Relaxed structures from a DFT study of BuPO3H2 adsorbed on Si(100)-(2×1), with one Cl on each dimer atom

They can include metastable forms and reference structures, such as a clean host or a free molecule. Learned potentials proposed many of the starting structures, and made any amorphous part.

A slab (C4Cl16H43O3PSi112), relaxed in r2SCAN+rVV10 with the first 64 atoms held:
179
Lattice="15.3747 0 0 0 15.3747 0 0 0 35" pbc="T T F"
H 1.139 0 5.004
H 2.705 0 5.004
H 4.983 0 5.004
H 6.548 0 5.004
H 8.826 0 5.004
H 10.392 0 5.004
H 12.67 0 5.004
H 14.236 0 5.004
H 1.137 3.844 5
H 2.707 3.844 5
H 4.981 3.844 5
H 6.55 3.844 5
H 8.824 3.844 5
H 10.394 3.844 5
H 12.668 3.844 5
H 14.238 3.844 5
H 1.139 7.687 5.004
H 2.705 7.687 5.004
H 4.983 7.687 5.004
H 6.548 7.687 5.004
H 8.826 7.687 5.004
H 10.392 7.687 5.004
H 12.67 7.687 5.004
H 14.236 7.687 5.004
H 1.137 11.531 5
H 2.707 11.531 5
H 4.981 11.531 5
H 6.55 11.531 5
H 8.824 11.531 5
H 10.394 11.531 5
H 12.668 11.531 5
H 14.238 11.531 5
Si 0 0 5.927
Si 3.844 0 5.927
Si 7.687 0 5.927
Si 11.531 0 5.927
Si 0 3.844 5.927
Si 3.844 3.844 5.927
Si 7.687 3.844 5.927
Si 11.531 3.844 5.927
Si 0 7.687 5.927
Si 3.844 7.687 5.927
Si 7.687 7.687 5.927
Si 11.531 7.687 5.927
Si 0 11.531 5.927
Si 3.844 11.531 5.927
Si 7.687 11.531 5.927
Si 11.531 11.531 5.927
Si 0 1.922 7.286
Si 3.844 1.922 7.286
Si 7.687 1.922 7.286
Si 11.531 1.922 7.286
Si 0 5.766 7.286
Si 3.844 5.766 7.286
Si 7.687 5.766 7.286
Si 11.531 5.766 7.286
Si 0 9.609 7.286
Si 3.844 9.609 7.286
Si 7.687 9.609 7.286
Si 11.531 9.609 7.286
Si 0 13.453 7.286
Si 3.844 13.453 7.286
Si 7.687 13.453 7.286
Si 11.531 13.453 7.286
Si 1.923 1.955 8.64
Si 5.767 1.951 8.649
Si 13.452 1.952 8.642
Si 1.922 5.733 8.64
Si 5.768 5.733 8.649
Si 13.452 5.733 8.642
Si 1.92 9.634 8.636
Si 5.766 9.634 8.642
Si 9.609 9.635 8.644
Si 13.453 9.636 8.639
Si 1.92 13.418 8.632
Si 5.77 13.441 8.649
Si 13.455 13.419 8.636
Si 9.608 1.95 8.652
Si 9.607 5.731 8.65
Si 9.606 13.442 8.65
Si 1.922 7.685 9.92
Si 5.777 7.685 9.932
Si 9.599 7.684 9.932
Si 13.447 7.686 9.92
Si 1.922 15.369 9.906
Si 13.454 15.369 9.914
Si 5.812 0.013 9.951
Si 9.574 0.012 9.957
Si 1.929 3.845 10.078
Si 5.787 3.84 10.088
Si 9.589 3.839 10.092
Si 13.443 3.843 10.079
Si 1.911 11.527 10.059
Si 5.766 11.535 10.059
Si 9.612 11.537 10.061
Si 13.456 11.528 10.066
Si 3.845 7.684 11.24
Si 11.527 7.684 11.245
Si 15.371 7.689 11.235
Si 0.005 15.366 11.233
Si 3.849 15.366 11.211
Si 11.532 15.366 11.23
Si 7.688 7.675 11.276
Si 7.691 0.138 11.354
Si 3.831 11.519 11.438
Si 7.689 11.544 11.447
Si -0.001 3.845 11.463
Si 11.518 3.848 11.48
Si 3.858 3.851 11.473
Si 7.685 3.852 11.528
Si -0.001 11.525 11.467
Si 11.537 11.527 11.454
Si -0.001 1.826 12.704
Si 3.831 1.816 12.691
Si 11.544 1.818 12.709
Si 3.853 5.864 12.735
Si 11.518 5.864 12.74
Si 15.366 5.859 12.711
Si 3.831 9.525 12.706
Si 7.691 9.545 12.7
Si 11.535 9.523 12.712
Si 15.372 9.514 12.722
Si 3.821 13.525 12.679
Si 11.539 13.532 12.708
Si 15.369 13.538 12.719
Si 7.695 13.56 12.676
Si 7.682 5.86 12.803
Si 7.675 2 13.04
Si 5.691 1.128 13.943
Si 1.919 1.201 13.909
Si 13.466 1.206 13.924
Si 1.914 6.475 13.915
Si 13.451 6.479 13.935
Si 1.92 8.894 13.931
Si 9.608 8.939 13.923
Si 13.449 8.898 13.934
Si 5.764 8.956 13.907
Si 5.751 14.106 13.869
Si 9.61 14.114 13.918
Si 1.922 14.162 13.916
Si 13.45 14.163 13.932
Si 9.669 1.138 13.95
Si 9.617 6.528 13.974
Si 5.748 6.55 13.964
Cl 7.542 3.603 14.867
O 5.343 1.563 15.561
Cl 1.874 5.738 15.846
Cl 5.762 9.699 15.833
Cl 9.609 9.678 15.847
Cl 5.719 13.323 15.821
Cl 1.945 1.892 15.861
Cl 13.554 1.927 15.855
Cl 13.481 5.776 15.873
Cl 1.926 9.586 15.875
Cl 13.452 9.602 15.871
Cl 9.587 13.394 15.852
Cl 1.957 13.483 15.871
Cl 13.454 13.468 15.874
Cl 10.032 1.659 15.96
Cl 9.739 5.99 15.96
Cl 5.591 6.095 15.979
H 8.076 1.28 16.596
O 7.318 0.778 16.979
P 5.89 1.392 16.989
H 4.02 3.836 17.182
H 4.933 14.877 17.312
H 6.47 3.603 17.408
O 5.004 0.368 17.758
C 5.816 2.89 17.92
C 4.415 3.472 18.134
H 3.734 2.693 18.487
H 2.73 5.714 18.48
H 5.177 5.367 18.812
H 6.284 2.641 18.879
C 4.465 4.607 19.153
C 3.104 5.242 19.389
H 2.371 4.496 19.705
H 4.862 4.216 20.096
H 3.156 6.008 20.163

A slab (C4Cl16H43O3PSi112), relaxed in r2SCAN+rVV10 with the first 64 atoms held:
179
Lattice="15.3747 0 0 0 15.3747 0 0 0 35" pbc="T T F"
H 1.139 0 5.004
H 2.705 0 5.004
H 4.983 0 5.004
H 6.548 0 5.004
H 8.826 0 5.004
H 10.392 0 5.004
H 12.67 0 5.004
H 14.236 0 5.004
H 1.137 3.844 5
H 2.707 3.844 5
H 4.981 3.844 5
H 6.55 3.844 5
H 8.824 3.844 5
H 10.394 3.844 5
H 12.668 3.844 5
H 14.238 3.844 5
H 1.139 7.687 5.004
H 2.705 7.687 5.004
H 4.983 7.687 5.004
H 6.548 7.687 5.004
H 8.826 7.687 5.004
H 10.392 7.687 5.004
H 12.67 7.687 5.004
H 14.236 7.687 5.004
H 1.137 11.531 5
H 2.707 11.531 5
H 4.981 11.531 5
H 6.55 11.531 5
H 8.824 11.531 5
H 10.394 11.531 5
H 12.668 11.531 5
H 14.238 11.531 5
Si 0 0 5.927
Si 3.844 0 5.927
Si 7.687 0 5.927
Si 11.531 0 5.927
Si 0 3.844 5.927
Si 3.844 3.844 5.927
Si 7.687 3.844 5.927
Si 11.531 3.844 5.927
Si 0 7.687 5.927
Si 3.844 7.687 5.927
Si 7.687 7.687 5.927
Si 11.531 7.687 5.927
Si 0 11.531 5.927
Si 3.844 11.531 5.927
Si 7.687 11.531 5.927
Si 11.531 11.531 5.927
Si 0 1.922 7.286
Si 3.844 1.922 7.286
Si 7.687 1.922 7.286
Si 11.531 1.922 7.286
Si 0 5.766 7.286
Si 3.844 5.766 7.286
Si 7.687 5.766 7.286
Si 11.531 5.766 7.286
Si 0 9.609 7.286
Si 3.844 9.609 7.286
Si 7.687 9.609 7.286
Si 11.531 9.609 7.286
Si 0 13.453 7.286
Si 3.844 13.453 7.286
Si 7.687 13.453 7.286
Si 11.531 13.453 7.286
Si 1.924 1.961 8.647
Si 9.607 1.961 8.648
Si 13.454 1.955 8.642
Si 1.924 5.732 8.646
Si 9.608 5.731 8.646
Si 13.453 5.737 8.642
Si 1.921 9.634 8.641
Si 5.766 9.635 8.644
Si 9.61 9.634 8.64
Si 13.453 9.636 8.642
Si 1.919 13.426 8.635
Si 5.766 13.425 8.642
Si 9.612 13.428 8.636
Si 13.453 13.418 8.639
Si 5.765 1.958 8.651
Si 5.766 5.731 8.651
Si 1.922 0.002 9.914
Si 5.765 0.001 9.925
Si 9.605 0.003 9.917
Si 1.927 7.682 9.926
Si 5.765 7.685 9.931
Si 9.606 7.683 9.925
Si 13.453 7.686 9.927
Si 13.452 15.372 9.913
Si 1.946 3.849 10.097
Si 5.766 3.846 10.1
Si 9.588 3.849 10.098
Si 13.452 3.848 10.078
Si 1.913 11.533 10.059
Si 5.766 11.531 10.068
Si 9.619 11.534 10.058
Si 13.454 11.528 10.073
Si 0.003 7.685 11.247
Si 11.529 7.686 11.247
Si 3.836 15.365 11.241
Si 7.689 15.368 11.245
Si 11.532 15.372 11.232
Si 15.373 15.366 11.233
Si 3.844 7.68 11.258
Si 7.689 7.681 11.255
Si 3.829 11.538 11.444
Si 7.704 11.538 11.444
Si 3.861 3.849 11.526
Si 7.672 3.846 11.525
Si 11.527 3.849 11.473
Si 0.005 3.853 11.47
Si 0.001 11.527 11.467
Si 11.533 11.526 11.465
Si 3.879 1.798 12.742
Si 7.669 1.8 12.747
Si 11.536 1.827 12.711
Si 15.364 1.829 12.702
Si 0.007 5.861 12.736
Si 11.528 5.86 12.733
Si 0.002 9.517 12.725
Si 3.828 9.541 12.692
Si 7.706 9.541 12.692
Si 11.53 9.518 12.727
Si 0 13.539 12.719
Si 3.852 13.531 12.707
Si 7.684 13.53 12.71
Si 11.536 13.541 12.71
Si 3.877 5.881 12.785
Si 7.659 5.879 12.777
Si 1.92 1.189 13.872
Si 9.615 1.193 13.911
Si 13.453 1.203 13.927
Si 1.929 6.491 13.949
Si 9.605 6.487 13.945
Si 13.454 6.481 13.94
Si 1.928 8.911 13.937
Si 9.605 8.907 13.939
Si 13.454 8.9 13.936
Si 5.767 9.012 13.89
Si 1.931 14.151 13.921
Si 5.767 14.173 13.905
Si 9.611 14.15 13.913
Si 13.453 14.161 13.929
Si 5.773 6.617 14.01
Si 5.777 1.257 14.055
Cl 5.663 3.629 14.615
O 5.832 1.079 15.78
Cl 1.814 1.93 15.84
Cl 9.633 1.919 15.85
Cl 5.767 9.842 15.777
Cl 5.753 13.313 15.802
Cl 13.451 1.909 15.866
Cl 1.925 5.793 15.893
Cl 9.608 5.774 15.886
Cl 13.453 5.783 15.881
Cl 1.932 9.63 15.869
Cl 9.596 9.611 15.877
Cl 13.453 9.604 15.874
Cl 9.65 13.424 15.851
Cl 1.934 13.505 15.883
Cl 13.457 13.463 15.869
Cl 5.812 6.397 16.077
H 6.694 3.587 16.611
H 3.665 2.174 16.821
P 5.794 1.736 17.172
O 6.791 2.921 17.325
H 7.915 15.096 17.282
O 4.357 2.224 17.513
H 7.614 12.667 18.084
C 7.723 0.099 18.289
H 5.571 15.087 18.257
C 6.263 0.548 18.392
H 8.371 0.967 18.429
C 7.384 13.06 19.076
H 6.297 13.142 19.155
H 9.165 14.243 19.261
C 8.083 14.393 19.308
H 6.046 0.999 19.366
H 7.704 12.321 19.811
H 7.868 14.761 20.318

A slab (C4Cl16H43O3PSi112), relaxed in r2SCAN+rVV10 with the first 64 atoms held:
179
Lattice="15.3747 0 0 0 15.3747 0 0 0 35" pbc="T T F"
H 1.139 0 5.004
H 2.705 0 5.004
H 4.983 0 5.004
H 6.548 0 5.004
H 8.826 0 5.004
H 10.392 0 5.004
H 12.67 0 5.004
H 14.236 0 5.004
H 1.137 3.844 5
H 2.707 3.844 5
H 4.981 3.844 5
H 6.55 3.844 5
H 8.824 3.844 5
H 10.394 3.844 5
H 12.668 3.844 5
H 14.238 3.844 5
H 1.139 7.687 5.004
H 2.705 7.687 5.004
H 4.983 7.687 5.004
H 6.548 7.687 5.004
H 8.826 7.687 5.004
H 10.392 7.687 5.004
H 12.67 7.687 5.004
H 14.236 7.687 5.004
H 1.137 11.531 5
H 2.707 11.531 5
H 4.981 11.531 5
H 6.55 11.531 5
H 8.824 11.531 5
H 10.394 11.531 5
H 12.668 11.531 5
H 14.238 11.531 5
Si 0 0 5.927
Si 3.844 0 5.927
Si 7.687 0 5.927
Si 11.531 0 5.927
Si 0 3.844 5.927
Si 3.844 3.844 5.927
Si 7.687 3.844 5.927
Si 11.531 3.844 5.927
Si 0 7.687 5.927
Si 3.844 7.687 5.927
Si 7.687 7.687 5.927
Si 11.531 7.687 5.927
Si 0 11.531 5.927
Si 3.844 11.531 5.927
Si 7.687 11.531 5.927
Si 11.531 11.531 5.927
Si 0 1.922 7.286
Si 3.844 1.922 7.286
Si 7.687 1.922 7.286
Si 11.531 1.922 7.286
Si 0 5.766 7.286
Si 3.844 5.766 7.286
Si 7.687 5.766 7.286
Si 11.531 5.766 7.286
Si 0 9.609 7.286
Si 3.844 9.609 7.286
Si 7.687 9.609 7.286
Si 11.531 9.609 7.286
Si 0 13.453 7.286
Si 3.844 13.453 7.286
Si 7.687 13.453 7.286
Si 11.531 13.453 7.286
Si 1.922 1.962 8.645
Si 5.766 1.959 8.646
Si 9.609 1.96 8.645
Si 13.453 1.951 8.647
Si 1.923 5.734 8.645
Si 5.766 5.732 8.647
Si 9.608 5.729 8.646
Si 13.452 5.735 8.642
Si 1.921 9.637 8.642
Si 5.765 9.633 8.644
Si 9.61 9.631 8.642
Si 13.453 9.642 8.645
Si 1.92 13.429 8.639
Si 5.764 13.422 8.638
Si 9.614 13.423 8.635
Si 13.453 13.424 8.645
Si 1.922 0.008 9.919
Si 5.769 0 9.912
Si 9.618 0 9.91
Si 1.925 7.685 9.926
Si 5.767 7.682 9.931
Si 9.602 7.679 9.928
Si 13.449 7.688 9.923
Si 13.454 15.372 9.932
Si 1.935 3.85 10.092
Si 5.772 3.847 10.091
Si 9.59 3.845 10.095
Si 13.447 3.845 10.079
Si 1.913 11.536 10.064
Si 5.765 11.529 10.067
Si 9.62 11.529 10.06
Si 13.455 11.534 10.081
Si 3.846 0.011 11.233
Si -0.001 7.69 11.242
Si 11.527 7.684 11.247
Si 7.698 15.366 11.219
Si 11.528 0 11.252
Si 3.844 7.68 11.257
Si 7.685 7.667 11.262
Si 0.007 15.373 11.253
Si 3.83 11.54 11.449
Si 7.701 11.525 11.441
Si 3.859 3.849 11.502
Si 7.675 3.826 11.517
Si 11.523 3.844 11.478
Si -0.001 3.851 11.469
Si 0.004 11.536 11.479
Si 11.531 11.53 11.473
Si 3.873 1.819 12.731
Si 7.635 1.776 12.73
Si 11.516 1.831 12.735
Si 15.361 1.838 12.721
Si 11.523 5.858 12.732
Si 15.371 5.863 12.724
Si 3.829 9.538 12.7
Si 7.702 9.53 12.698
Si 11.528 9.515 12.725
Si 15.373 9.518 12.724
Si 0.014 13.545 12.749
Si 7.699 13.531 12.679
Si 11.534 13.54 12.733
Si 3.862 13.55 12.695
Si 3.861 5.867 12.769
Si 7.662 5.851 12.777
Si 5.793 14.212 13.85
Si 1.924 1.24 13.906
Si 9.576 1.203 13.918
Si 13.443 1.214 13.94
Si 1.917 6.486 13.936
Si 9.601 6.48 13.95
Si 13.449 6.48 13.938
Si 1.923 8.906 13.934
Si 9.604 8.901 13.938
Si 13.45 8.899 13.936
Si 5.765 8.978 13.894
Si 1.958 14.203 13.921
Si 9.597 14.164 13.918
Si 13.456 14.17 13.945
Si 5.759 6.58 13.988
Si 5.726 1.343 14.106
Cl 6.104 3.401 14.885
O 5.113 0.979 15.734
Cl 5.772 13.157 15.698
Cl 5.765 9.73 15.814
Cl 1.898 1.939 15.861
Cl 9.536 1.872 15.877
Cl 13.443 1.915 15.879
Cl 1.884 5.77 15.874
Cl 9.613 5.783 15.892
Cl 13.453 5.78 15.878
Cl 1.928 9.626 15.869
Cl 9.6 9.616 15.872
Cl 13.452 9.604 15.874
Cl 9.547 13.48 15.873
Cl 13.46 13.473 15.887
Cl 2.029 13.594 15.924
Cl 5.712 6.292 16.039
H 6.788 14.59 17.008
P 5.414 0.859 17.226
H 4.29 3.705 17.157
H 3.593 15.047 17.245
O 6.735 0.068 17.486
H 6.562 2.823 17.689
O 4.187 0.128 17.868
C 5.672 2.358 18.125
C 4.497 3.335 18.165
H 3.533 5.987 18.179
H 3.595 2.822 18.512
H 5.74 4.983 18.76
H 5.944 2.031 19.136
C 4.815 4.502 19.096
C 3.694 5.528 19.155
H 2.754 5.066 19.466
H 3.926 6.324 19.863
H 5.018 4.111 20.099

A slab (C4Cl16H43O3PSi112), relaxed in r2SCAN+rVV10 with the first 64 atoms held:
179
Lattice="15.3747 0 0 0 15.3747 0 0 0 35" pbc="T T F"
H 1.139 0 5.004
H 2.705 0 5.004
H 4.983 0 5.004
H 6.548 0 5.004
H 8.826 0 5.004
H 10.392 0 5.004
H 12.67 0 5.004
H 14.236 0 5.004
H 1.137 3.844 5
H 2.707 3.844 5
H 4.981 3.844 5
H 6.55 3.844 5
H 8.824 3.844 5
H 10.394 3.844 5
H 12.668 3.844 5
H 14.238 3.844 5
H 1.139 7.687 5.004
H 2.705 7.687 5.004
H 4.983 7.687 5.004
H 6.548 7.687 5.004
H 8.826 7.687 5.004
H 10.392 7.687 5.004
H 12.67 7.687 5.004
H 14.236 7.687 5.004
H 1.137 11.531 5
H 2.707 11.531 5
H 4.981 11.531 5
H 6.55 11.531 5
H 8.824 11.531 5
H 10.394 11.531 5
H 12.668 11.531 5
H 14.238 11.531 5
Si 0 0 5.927
Si 3.844 0 5.927
Si 7.687 0 5.927
Si 11.531 0 5.927
Si 0 3.844 5.927
Si 3.844 3.844 5.927
Si 7.687 3.844 5.927
Si 11.531 3.844 5.927
Si 0 7.687 5.927
Si 3.844 7.687 5.927
Si 7.687 7.687 5.927
Si 11.531 7.687 5.927
Si 0 11.531 5.927
Si 3.844 11.531 5.927
Si 7.687 11.531 5.927
Si 11.531 11.531 5.927
Si 0 1.922 7.286
Si 3.844 1.922 7.286
Si 7.687 1.922 7.286
Si 11.531 1.922 7.286
Si 0 5.766 7.286
Si 3.844 5.766 7.286
Si 7.687 5.766 7.286
Si 11.531 5.766 7.286
Si 0 9.609 7.286
Si 3.844 9.609 7.286
Si 7.687 9.609 7.286
Si 11.531 9.609 7.286
Si 0 13.453 7.286
Si 3.844 13.453 7.286
Si 7.687 13.453 7.286
Si 11.531 13.453 7.286
Si 1.924 1.954 8.648
Si 5.763 1.954 8.648
Si 9.609 1.952 8.643
Si 13.453 1.951 8.643
Si 1.925 5.735 8.645
Si 5.763 5.735 8.645
Si 9.61 5.732 8.638
Si 13.451 5.731 8.638
Si 1.925 9.638 8.646
Si 5.763 9.638 8.646
Si 9.61 9.646 8.637
Si 13.451 9.647 8.636
Si 1.924 13.421 8.647
Si 5.763 13.42 8.648
Si 9.608 13.425 8.643
Si 13.454 13.425 8.644
Si 1.923 0 9.929
Si 5.763 0 9.928
Si 9.607 0.001 9.926
Si 13.456 0.001 9.928
Si 1.931 7.685 9.927
Si 5.759 7.686 9.927
Si 9.617 7.689 9.903
Si 13.446 7.691 9.899
Si 1.926 3.847 10.085
Si 5.76 3.847 10.086
Si 9.608 3.843 10.076
Si 13.455 3.842 10.075
Si 1.926 11.528 10.085
Si 5.759 11.527 10.086
Si 9.608 11.535 10.076
Si 13.455 11.534 10.076
Si 11.531 0.002 11.247
Si 7.7 7.689 11.217
Si 11.533 7.69 11.229
Si 15.362 7.691 11.21
Si 0.002 0.002 11.256
Si 7.685 0.001 11.252
Si 3.846 7.679 11.272
Si 3.843 15.372 11.256
Si 0 3.85 11.474
Si 7.687 3.849 11.474
Si 11.532 3.842 11.469
Si 3.843 3.861 11.499
Si 0.002 11.527 11.475
Si 3.842 11.512 11.498
Si 7.686 11.53 11.474
Si 11.531 11.537 11.469
Si 0.001 1.838 12.734
Si 3.841 1.835 12.734
Si 7.687 1.836 12.731
Si 11.531 1.832 12.728
Si 0.004 5.881 12.692
Si 7.688 5.876 12.702
Si 11.534 5.861 12.707
Si 0.009 9.499 12.7
Si 7.688 9.503 12.702
Si 11.532 9.519 12.708
Si 0 13.54 12.733
Si 3.843 13.537 12.737
Si 7.687 13.543 12.732
Si 11.532 13.547 12.728
Si 3.837 5.871 12.784
Si 3.833 9.492 12.769
Si 1.921 1.205 13.945
Si 5.764 1.209 13.94
Si 9.609 1.212 13.942
Si 13.453 1.213 13.943
Si 9.616 6.48 13.918
Si 13.455 6.485 13.914
Si 9.613 8.895 13.919
Si 13.456 8.9 13.911
Si 1.921 14.167 13.944
Si 5.765 14.17 13.943
Si 9.61 14.166 13.942
Si 13.453 14.166 13.943
Si 1.888 6.459 13.983
Si 5.79 6.467 13.97
Si 1.895 8.902 13.985
Si 5.784 8.903 13.955
Cl 1.634 5.321 15.685
Cl 1.713 10.017 15.713
Cl 5.977 9.966 15.74
Cl 6.086 5.449 15.758
Cl 1.932 1.823 15.91
Cl 5.76 1.858 15.898
Cl 9.608 1.917 15.878
Cl 13.452 1.92 15.877
Cl 9.663 5.789 15.859
Cl 13.43 5.804 15.861
Cl 9.634 9.587 15.862
Cl 13.441 9.604 15.85
Cl 1.925 13.542 15.906
Cl 5.764 13.533 15.903
Cl 9.61 13.461 15.878
Cl 13.452 13.463 15.88
O 3.743 7.613 16.008
H 0.892 7.716 17.312
H 4.229 5.324 17.414
H 5.698 8.527 17.411
P 3.855 7.434 17.483
O 3.761 5.938 17.996
O 5.255 7.939 18.043
H 13.807 7.829 18.159
H 2.676 9.301 18.258
C 1.2 7.704 18.362
C 2.626 8.236 18.501
H 1.174 6.657 18.68
H 0.181 9.544 18.79
C 14.189 7.918 19.177
C 0.211 8.522 19.184
H 2.976 8.131 19.533
H 14.194 6.918 19.616
H 13.486 8.53 19.745
H 0.576 8.601 20.215

A slab (C4Cl16H43O3PSi112), relaxed in r2SCAN+rVV10 with the first 64 atoms held:
179
Lattice="15.3747 0 0 0 15.3747 0 0 0 35" pbc="T T F"
H 1.139 0 5.004
H 2.705 0 5.004
H 4.983 0 5.004
H 6.548 0 5.004
H 8.826 0 5.004
H 10.392 0 5.004
H 12.67 0 5.004
H 14.236 0 5.004
H 1.137 3.844 5
H 2.707 3.844 5
H 4.981 3.844 5
H 6.55 3.844 5
H 8.824 3.844 5
H 10.394 3.844 5
H 12.668 3.844 5
H 14.238 3.844 5
H 1.139 7.687 5.004
H 2.705 7.687 5.004
H 4.983 7.687 5.004
H 6.548 7.687 5.004
H 8.826 7.687 5.004
H 10.392 7.687 5.004
H 12.67 7.687 5.004
H 14.236 7.687 5.004
H 1.137 11.531 5
H 2.707 11.531 5
H 4.981 11.531 5
H 6.55 11.531 5
H 8.824 11.531 5
H 10.394 11.531 5
H 12.668 11.531 5
H 14.238 11.531 5
Si 0 0 5.927
Si 3.844 0 5.927
Si 7.687 0 5.927
Si 11.531 0 5.927
Si 0 3.844 5.927
Si 3.844 3.844 5.927
Si 7.687 3.844 5.927
Si 11.531 3.844 5.927
Si 0 7.687 5.927
Si 3.844 7.687 5.927
Si 7.687 7.687 5.927
Si 11.531 7.687 5.927
Si 0 11.531 5.927
Si 3.844 11.531 5.927
Si 7.687 11.531 5.927
Si 11.531 11.531 5.927
Si 0 1.922 7.286
Si 3.844 1.922 7.286
Si 7.687 1.922 7.286
Si 11.531 1.922 7.286
Si 0 5.766 7.286
Si 3.844 5.766 7.286
Si 7.687 5.766 7.286
Si 11.531 5.766 7.286
Si 0 9.609 7.286
Si 3.844 9.609 7.286
Si 7.687 9.609 7.286
Si 11.531 9.609 7.286
Si 0 13.453 7.286
Si 3.844 13.453 7.286
Si 7.687 13.453 7.286
Si 11.531 13.453 7.286
Si 5.764 1.956 8.649
Si 9.608 1.957 8.642
Si 13.454 1.955 8.643
Si 1.924 5.733 8.649
Si 5.764 5.734 8.649
Si 9.608 5.734 8.642
Si 13.454 5.734 8.642
Si 1.923 9.63 8.645
Si 5.765 9.629 8.644
Si 9.611 9.635 8.637
Si 13.452 9.635 8.638
Si 1.924 13.434 8.646
Si 5.764 13.433 8.645
Si 9.61 13.422 8.636
Si 13.452 13.419 8.635
Si 1.924 1.954 8.651
Si 1.942 0.007 9.943
Si 5.741 0.008 9.937
Si 9.607 0 9.913
Si 1.936 7.681 9.936
Si 5.752 7.681 9.937
Si 9.608 7.686 9.92
Si 13.457 7.685 9.921
Si 13.455 15.37 9.911
Si 1.942 3.844 10.093
Si 5.745 3.845 10.092
Si 9.6 3.846 10.082
Si 13.464 3.846 10.081
Si 1.919 11.532 10.061
Si 5.768 11.531 10.059
Si 9.619 11.529 10.06
Si 13.448 11.528 10.063
Si 0.003 7.683 11.243
Si 7.687 7.685 11.242
Si 11.532 7.688 11.237
Si 7.683 15.372 11.23
Si 11.532 15.365 11.229
Si 15.373 15.367 11.236
Si 3.845 0.062 11.309
Si 3.844 7.65 11.287
Si 3.845 11.531 11.443
Si 7.7 11.522 11.443
Si 15.365 11.524 11.45
Si 0.014 3.852 11.484
Si 3.845 3.854 11.53
Si 7.672 3.855 11.482
Si 11.533 3.85 11.463
Si 11.533 11.523 11.466
Si 7.684 1.825 12.716
Si 11.538 1.827 12.695
Si 15.364 1.821 12.716
Si 0.013 5.869 12.743
Si 7.679 5.871 12.742
Si 11.534 5.861 12.718
Si 3.843 9.532 12.693
Si 7.699 9.526 12.706
Si 11.533 9.513 12.723
Si 15.368 9.524 12.708
Si 3.847 13.532 12.694
Si 7.702 13.527 12.69
Si 11.537 13.537 12.716
Si 15.363 13.527 12.706
Si 3.849 5.844 12.847
Si 3.851 1.89 12.892
Si 1.877 1.13 13.934
Si 9.619 1.196 13.89
Si 13.441 1.203 13.927
Si 9.616 6.477 13.934
Si 13.452 6.479 13.935
Si 9.61 8.898 13.934
Si 13.456 8.898 13.934
Si 1.923 8.951 13.916
Si 5.768 8.96 13.911
Si 1.921 14.104 13.91
Si 5.781 14.102 13.903
Si 9.611 14.159 13.915
Si 13.454 14.16 13.932
Si 5.809 1.13 13.957
Si 1.904 6.545 13.987
Si 5.792 6.556 13.984
Cl 3.905 3.762 14.87
O 6.065 1.559 15.581
Cl 9.651 1.893 15.84
Cl 1.924 9.717 15.83
Cl 5.764 9.727 15.825
Cl 5.842 13.377 15.844
Cl 13.379 1.922 15.86
Cl 9.654 5.758 15.869
Cl 13.413 5.771 15.871
Cl 9.606 9.606 15.87
Cl 13.456 9.604 15.87
Cl 1.947 13.403 15.852
Cl 9.601 13.5 15.875
Cl 13.457 13.465 15.873
Cl 1.577 1.625 15.96
Cl 1.729 6.065 15.983
Cl 5.991 6.108 15.992
H 4.653 3.505 16.637
H 3.379 0.929 16.742
P 5.463 1.564 17.007
O 4.243 0.603 17.09
O 5.087 3.01 17.404
H 7.22 0.176 17.633
H 7.95 2.687 17.737
C 6.681 0.978 18.149
H 9.356 0.797 18.613
C 7.642 2.088 18.599
H 10.213 3.145 18.766
H 6.161 0.526 18.996
C 8.879 1.519 19.283
H 7.115 2.77 19.271
C 9.871 2.611 19.656
H 8.577 0.96 20.176
H 10.749 2.196 20.152
H 9.419 3.342 20.328
